Relaxed structures: Al0.75Ga0.25As0.4375P0.5625/AlAs0.9375P0.0625 on GaAs(001)

Each layer is strained to the substrate's lattice, and an alloy is one quasirandom cell.

A superlattice of the two layers (Al42As34Ga6P14), relaxed in r2SCAN:
96
Lattice="7.9917 0 0 0 7.9917 0 0 0 33.288" pbc="T T T"
Al 3.999 0.008 0.652
Al 7.99 0.001 0.656
Al 4.036 3.986 0.683
Al 7.949 3.993 0.689
P 5.989 3.981 2.046
As 2.001 0.015 2.066
As 5.992 0.012 2.064
As 2.001 3.98 2.058
Al 5.995 2.05 3.449
Ga 5.954 5.939 3.406
Al 1.996 2.003 3.501
Ga 2.038 5.989 3.454
P 4.013 2.014 4.784
P 7.974 2.014 4.803
P 4.013 5.979 4.785
As 7.976 5.983 4.803
Al 4.043 0.001 6.076
Al 7.94 0.045 6.147
Al 4 3.995 6.119
Ga 7.987 3.958 6.185
As 2.021 0.004 7.47
P 5.967 0.007 7.47
P 2.023 3.989 7.471
P 5.969 3.99 7.471
Al 2.049 2.046 8.838
Al 5.942 2.001 8.795
Al 2.042 5.943 8.826
Ga 5.949 5.99 8.786
P 4.011 2.014 10.179
As 7.976 2.014 10.176
P 4.009 5.976 10.178
As 7.978 5.976 10.177
Al 4 0.002 11.474
Al 4.048 3.992 11.525
Al 7.934 3.997 11.61
Al 7.987 7.989 11.559
As 2.024 0.011 12.922
As 5.967 0.009 12.927
As 2.021 3.986 12.919
P 5.965 3.985 12.943
Al 5.978 2.036 14.325
Ga 2.051 5.991 14.315
Ga 5.94 5.953 14.286
Al 2.012 2.002 14.355
P 7.983 2.006 15.647
P 4.003 2.005 15.673
P 4.003 5.987 15.68
As 7.984 5.988 15.66
Al 4.006 0.002 16.986
Al 7.982 0.047 17.008
Al 0 3.95 17.022
Al 3.996 3.993 17
As 2.003 0.01 18.405
As 5.989 0.01 18.423
As 2.003 3.987 18.424
As 5.989 3.987 18.426
Al 2.003 1.995 19.843
Al 5.99 1.999 19.849
Al 1.996 5.998 19.821
Al 5.997 5.995 19.827
As 0.002 5.996 21.245
As 3.995 5.996 21.239
As 0.002 1.997 21.266
As 3.995 1.997 21.262
Al 0.002 4.007 22.675
Al 3.996 4.002 22.663
Al 0.001 7.981 22.677
Al 3.996 7.987 22.665
As 2.006 4.007 24.087
As 5.987 4.007 24.087
As 2.006 7.981 24.087
As 5.987 7.981 24.087
Al 2.002 1.998 25.483
Al 5.992 1.997 25.485
Al 2.041 5.994 25.522
Al 5.952 5.995 25.523
As 0.002 1.996 26.896
As 3.995 1.997 26.9
As 0.002 5.995 26.893
P 3.995 5.995 26.896
Al 0.001 4 28.304
Al 3.996 4.04 28.268
Al 3.992 7.948 28.274
Al 0.004 7.988 28.31
As 2.008 4.005 29.702
As 5.985 4.005 29.7
As 2.007 7.981 29.72
As 5.985 7.982 29.702
Al 2.004 2.007 31.119
Al 5.989 1.998 31.106
Al 1.998 5.984 31.141
Al 5.995 5.993 31.128
As 4.003 2.006 32.531
As 7.985 2.006 32.53
As 7.985 5.984 32.55
As 4.003 5.984 32.552
